Relaxed surfaces of LiRuO3 (R-3)

Miller indices refer to the conventional cell with roughly a = 5.1 Å, c = 13.8 Å. A slab's termination, or an adsorbate's site, needn't be the most stable one. Unless it was free, the lattice is the bulk crystal's, which may come from another functional.

A (0001) slab (6 Li, 18 O and 6 Ru atoms), relaxed in r2SCAN:
30
Lattice="5.117 0 0 -2.5585 4.4314 0 0 0 27.4804" pbc="T T F"
Li 0 0 7.57
O 1.868 0.019 8.019
O 4.166 1.608 8.019
O 1.641 2.804 8.019
Ru 0 2.954 9.013
Ru 2.558 1.477 9.115
O 0.915 1.642 10.134
O -1.594 2.818 10.134
O 0.679 4.403 10.134
Li 0 0 10.969
Li 0 2.954 11.874
O 1.578 0.127 12.678
O 4.218 1.303 12.678
O 1.879 3.001 12.678
Ru 2.558 1.477 13.646
Ru 0 0 13.835
O 3.458 0.174 14.804
O 0.98 1.35 14.804
O 3.238 2.908 14.804
Li 0 2.954 15.607
Li 2.558 1.477 16.513
O -0.679 1.506 17.348
O 1.594 3.091 17.348
O -0.915 4.267 17.348
Ru 0 0 18.367
Ru 0 2.954 18.468
O 0.691 1.458 19.463
O -1.642 3.104 19.463
O 0.951 4.301 19.463
Li 2.558 1.477 19.911

A (01-12) slab (6 Li, 18 O and 6 Ru atoms), relaxed in r2SCAN:
30
Lattice="5.117 0 0 0 5.5145 0 0 0 25.5367" pbc="T T F"
O 0.612 3.972 6.539
Ru 4.799 3.724 7.914
Li 2.835 0.9 8.287
O 3.315 4.6 8.26
O 4.462 1.914 8.378
O 0.694 3.585 9.515
O 1.701 0.934 9.832
Li 2.452 4.32 10.115
Ru 0.043 1.884 10.223
O 4.167 0.34 10.852
O 3.554 2.797 10.944
Ru 2.591 1.251 11.561
Li 5.066 4.301 11.809
O 0.939 2.197 11.922
O 1.869 5.023 12.143
O 3.24 1.26 13.383
O 4.17 4.086 13.604
Li 0.044 1.981 13.717
Ru 2.518 5.032 13.965
O 1.556 3.486 14.581
O 0.943 0.428 14.673
Ru 5.066 4.398 15.302
Li 2.657 1.963 15.41
O 3.409 5.349 15.693
O 4.416 2.698 16.01
O 0.647 4.368 17.147
Li 2.275 5.382 17.238
O 1.795 1.683 17.265
Ru 0.311 2.559 17.611
O 4.498 2.309 18.986

A (3-1-27) slab (16 Li, 48 O and 16 Ru atoms), relaxed in r2SCAN:
80
Lattice="9.0981 0 0 0.9745 9.0458 0 0 0 24.8399" pbc="T T F"
O 6.097 6.603 7.075
O 6.219 3.416 7.203
O 8.525 5.117 7.526
Li 3.794 6.271 7.792
Ru 6.589 5.142 7.869
O 3.084 2.711 7.978
Li 5.897 8.199 8.116
Ru 4.751 2.926 8.311
O 5.164 0.984 8.474
O 4.69 4.877 8.506
O 1.941 6.18 8.47
O 0.769 0.455 8.611
Li 8.567 1.92 8.907
O 4.035 7.865 8.893
Ru 9.265 5.49 9.182
Ru 2.012 7.884 9.214
O 9.213 7.347 9.472
Li 2.073 1.836 9.572
O 0.521 3.534 9.593
O 7.316 5.229 9.576
O 7.293 1.15 10.108
O 5.202 2.874 10.1
O 6.521 7.995 10.194
Li 3.856 4.596 10.262
Ru 5.36 0.873 10.361
Ru 4.653 8.006 10.71
O 3.422 0.891 10.778
O 2.632 7.801 10.943
O 4.699 6.089 11.042
Li 6.479 4.357 11.175
O 9.607 5.459 11.183
Li 8.038 7.101 11.223
O 0.679 1.621 11.505
Ru 0.704 3.603 11.533
O 2.629 3.658 11.46
Ru 7.911 1.291 11.906
O 7.894 3.245 11.932
O 5.983 1.116 12.2
O 9.15 8.436 12.233
Li 1.611 6.665 12.357
Li 2.246 0.743 12.503
O 4.875 7.979 12.63
O 6.926 6.108 12.689
O 5.01 4.111 12.925
Ru 4.979 6.066 12.955
O 1.19 3.704 13.446
Ru 3.117 3.756 13.371
O 3.117 5.754 13.382
Li 5.018 0.17 13.744
O 3.332 1.912 13.718
Li 6.491 3.061 13.736
O 8.23 1.335 13.834
O 2.31 8.616 13.925
O 9.421 6.556 14.165
Ru 9.415 8.509 14.16
Ru 7.481 6.333 14.558
O 7.547 8.262 14.613
Li 9.096 2.774 14.668
O 7.738 4.377 14.821
O 5.57 6.185 14.775
O 5.703 2.11 15.309
O 3.364 3.813 15.302
Li 1.711 5.613 15.284
O 3.84 0.008 15.418
Ru 3.758 1.871 15.703
Ru 2.915 8.526 15.675
Li 4.344 5.412 16.023
O 9.984 8.585 15.996
O 3.111 6.91 16.299
O 2.009 1.171 16.435
O 8.342 2.425 16.447
O 7.679 6.296 16.452
Ru 8.206 4.38 16.626
Li 8.156 8.106 16.731
O 0.778 4.668 16.9
Ru 6.426 2.145 17.032
Li 0.185 1.066 17.139
O 4.493 2.239 17.361
O 6.875 0.655 17.784
O 6.788 3.842 17.763

A (10-17) slab (12 Li, 36 O and 12 Ru atoms, net moment 2 μB), relaxed in r2SCAN:
60
Lattice="5.117 0 0 -2.5585 11.3401 0 0 0 25.9581" pbc="T T F"
O -1.445 8.71 7.369
O 1.024 9.593 7.663
Li 2.645 0.078 7.923
O 0.746 0.035 8.334
O 0.132 6.393 8.311
Ru 0.071 8.113 8.38
Ru 2.667 9.553 8.698
O 3.513 1.543 8.941
O 1.84 8.005 9.428
O 0.936 2.676 9.468
Li 2.23 6.187 9.529
Li -0.045 4.422 9.595
O -0.841 9.02 9.748
Ru 0.029 0.979 9.864
O 3.206 4.204 10.157
O 1.89 10.575 10.216
Ru 2.577 2.361 10.411
O 1.668 0.71 10.887
O 0.973 5.507 10.903
Li 0.108 10.301 11.083
Li 2.539 8.396 11.297
O 4.177 1.803 11.354
O 3.463 6.578 11.374
Ru 2.568 4.899 11.902
O 1.908 3.118 12.13
O 0.674 8.122 12.078
Ru -0.007 6.348 12.351
O -1.623 9.593 12.672
Li 0.02 2.778 12.832
O -0.891 4.665 12.853
Li 2.512 1.24 13.142
O 0.86 10.678 13.13
O 1.587 5.746 13.325
Ru -0.038 9.008 13.655
O 0.621 0.9 13.845
O -0.71 7.215 13.948
Ru 2.521 10.451 14.097
O 3.497 2.275 14.605
O 1.621 8.771 14.63
Li 2.533 6.911 14.681
Li -0.089 5.082 14.924
O 0.892 3.337 15.081
O -1.016 9.854 15.078
Ru -0.022 1.684 15.55
O 3.211 4.884 15.75
O 1.873 11.202 15.805
Ru 2.535 3.091 16.092
O 0.89 6.329 16.261
O 1.626 1.404 16.492
Li 2.236 9.108 16.531
Li 0.01 10.837 16.459
O 3.362 7.511 16.813
O 4.16 2.519 17.012
Ru 2.529 5.807 17.362
O 0.463 9.032 17.4
Ru 0.011 7.299 17.583
O 1.834 4.022 17.652
Li -0.059 3.923 18.052
O -0.962 5.648 18.28
O 1.494 6.724 18.655

A (2-1-16) slab (12 Li, 36 O and 12 Ru atoms, net moment 2 μB), relaxed in r2SCAN:
60
Lattice="7.5228 0 0 -3.4805 8.1508 0 0 0 23.7017" pbc="T T F"
O 2.791 7.954 6.527
O -0.656 2.884 6.626
O 3.937 4.255 7.307
O 1.165 0.92 7.358
Ru 6.769 1.135 7.382
O -1.068 5.587 7.467
Li 3.354 1.376 7.592
Ru 5.587 3.851 7.654
O 5.121 1.902 8.011
Li 2.115 3.967 7.994
O 1.334 5.417 8.907
O -0.18 7.977 8.918
O 2.326 2.383 9.056
Ru 1.541 0.557 9.245
O -0.404 1.022 9.231
Ru -0.556 6.046 9.192
O -1.289 4.141 9.343
Li 3.339 6.204 9.323
O -2.408 6.881 9.439
Li 4.972 0.691 9.701
O 3.167 4.67 10.638
Li -0.843 2.732 10.664
O 2.167 7.236 10.744
O 4.495 2.16 10.875
Ru 2.685 2.814 10.908
Ru 1.302 5.476 10.85
O 1.867 1.007 11.128
O -0.517 6.098 11.137
O 0.915 3.604 11.175
Li 4.985 5.36 11.538
Li -0.928 7.666 12.323
O 6.586 1.3 12.382
O 4.379 6.92 12.628
Ru 2.572 7.576 12.617
O 5.683 3.897 12.7
Li 0.932 1.744 12.812
Ru 4.878 2.171 12.803
O 3.028 2.812 12.821
O 1.789 5.802 12.751
O 4.326 0.271 13.003
Li 2.562 4.241 14.006
O -1.103 6.214 14.268
Li 0.767 6.34 14.286
O 1.356 0.646 14.383
O 5.291 2.479 14.648
Ru -1.397 4.327 14.598
Ru -2.867 6.941 14.627
O 2.786 7.523 14.59
O 0.599 4.294 14.729
O 4.288 5.068 14.932
Li 5.332 0.767 15.518
O 2.44 2.957 15.736
Ru 1.962 0.999 16.113
Li 4.242 3.45 16.116
O -1.019 3.871 16.436
O -2.466 7.47 16.374
O 3.611 0.631 16.462
Ru 0.894 3.764 16.526
O 0.743 1.963 17.158
O 1.398 4.915 17.605

A (10-11) slab (6 Li, 18 O and 6 Ru atoms), relaxed in r2SCAN:
30
Lattice="5.117 0 0 -2.5585 4.885 0 0 0 26.5354" pbc="T T F"
O 0.103 4.655 7.001
Li 1.533 3.417 7.557
O 1.02 1.752 8.205
Ru 2.604 0.613 8.496
O 3.553 2.14 9.009
O 1.777 4.559 9.018
Ru 0.031 1.24 9.739
O 1.638 0.088 10.005
Li 2.556 3.408 10.493
O 0.725 2.647 10.885
O 4.403 0.737 11.476
Li 0.02 4.816 11.842
O -1.569 3.249 12.337
Ru -0.001 2.11 12.605
O 1.654 1.236 13.102
O 0.9 3.648 13.445
Ru 2.555 2.775 13.942
O 4.124 1.635 14.21
Li 2.534 0.069 14.704
O -1.849 4.147 15.071
O 1.83 2.237 15.661
Li -0.002 1.477 16.054
O 0.916 4.797 16.542
Ru 2.524 3.644 16.807
O 0.778 0.325 17.529
O -0.998 2.745 17.537
Ru -0.05 4.272 18.051
O 1.534 3.132 18.342
Li 1.021 1.467 18.99
O 2.451 0.229 19.546

A (11-23) slab (10 Li, 30 O and 10 Ru atoms), relaxed in r2SCAN:
50
Lattice="5.5145 0 0 2.3741 8.539 0 0 0 25.6024" pbc="T T F"
O 4.987 1.221 6.73
O 5.993 4.997 6.732
O 5.433 7.749 7.476
Ru 4.489 0.331 8.029
Ru 6.041 6.02 8.046
O 2.045 7.119 8.429
O 3.189 0.999 9.21
Li 2.905 5.184 9.311
O 4.629 6.14 9.259
O 5.687 1.111 9.455
O 6.647 4.572 9.462
Li 4.053 8.166 9.529
Li 1.633 2.499 9.621
O 3.997 3.527 9.627
Ru 4.289 1.887 10.622
Ru 5.112 4.769 10.645
O 2.584 2.208 11.497
O 3.965 8.055 11.539
O 5.406 3.12 11.649
O 3.54 5.387 11.62
O 4.325 0.364 11.821
O 6.021 6.016 11.777
Li 2.077 7.13 11.779
Li 2.114 4.061 12.093
Ru 2.588 0.613 12.727
Ru 4.498 6.677 12.901
Li 4.974 3.225 13.536
Li 5.01 0.161 13.848
O 2.761 6.926 13.807
O 1.065 1.275 13.85
O 3.547 1.903 14.007
O 1.681 4.17 13.979
O 4.503 5.082 14.131
O 5.494 7.774 14.09
Ru 1.975 2.521 14.984
Ru 2.799 5.403 15.007
O 3.09 3.762 16.001
Li 5.456 4.79 16.008
Li 5.409 7.662 16.1
O 5.954 2.719 16.166
O 6.915 6.179 16.175
Li 4.181 2.109 16.322
O 2.458 1.15 16.37
O 3.898 6.29 16.418
O 5.042 0.17 17.2
Ru 1.045 1.269 17.582
Ru 2.598 6.958 17.6
O 4.028 8.079 18.152
O 1.093 2.292 18.896
O 2.101 6.068 18.899

A (2-1-13) slab (10 Li, 30 O and 10 Ru atoms), relaxed in r2SCAN with the first 16 atoms held:
50
Lattice="5.5145 0 0 2.3741 8.539 0 0 0 26.069" pbc="T T F"
O 6.005 4.283 11.07
O 6.914 7.41 11.138
Li 3.549 6.679 11.695
Li 1.199 1.2 12.132
O 3.349 0.469 12.688
O 4.258 3.596 12.757
Ru 6 4.465 12.99
O 5.094 6.203 12.952
O 2.029 5.616 13.117
Ru 6.637 7.354 13.079
O 2.864 8.222 13.312
O 1.399 2.811 13.381
Li 3.549 2.08 13.937
Li 3.573 5.139 14.374
O 5.723 4.408 14.931
O 6.632 7.536 14.999
O 2.27 4.099 7.689
Li 7.083 8.091 7.709
O 0.854 0.641 7.787
O 4.739 6.312 7.885
Li 0.911 2.684 8.408
Ru 3.46 5.031 8.511
O 2.415 6.721 8.6
Ru 4.056 7.9 8.646
O 3.459 0.222 8.838
O 4.732 3.536 8.902
Li 6.944 5.81 10.11
O 3.323 5.003 10.366
O 4.22 8.061 10.489
Ru 3.599 0.505 10.721
O 2.764 2.23 10.682
O 5.181 1.594 10.837
Ru 4.361 3.331 10.776
O 5.09 1.688 15.237
Ru 2.757 8.495 15.295
O 1.974 1.049 15.412
Ru 1.16 2.788 15.364
O 2.94 3.726 15.561
O 3.781 6.809 15.7
Li 5.647 6.05 15.874
O 1.309 3.094 17.235
O 2.377 8.256 17.172
Ru 3.153 3.858 17.407
O 4.739 5.109 17.438
Ru 3.65 6.771 17.553
Li 3.846 0.574 17.659
O 3.901 2.548 18.231
O 2.41 5.433 18.199
Li 6.146 4.447 18.326
O 4.855 7.684 18.37
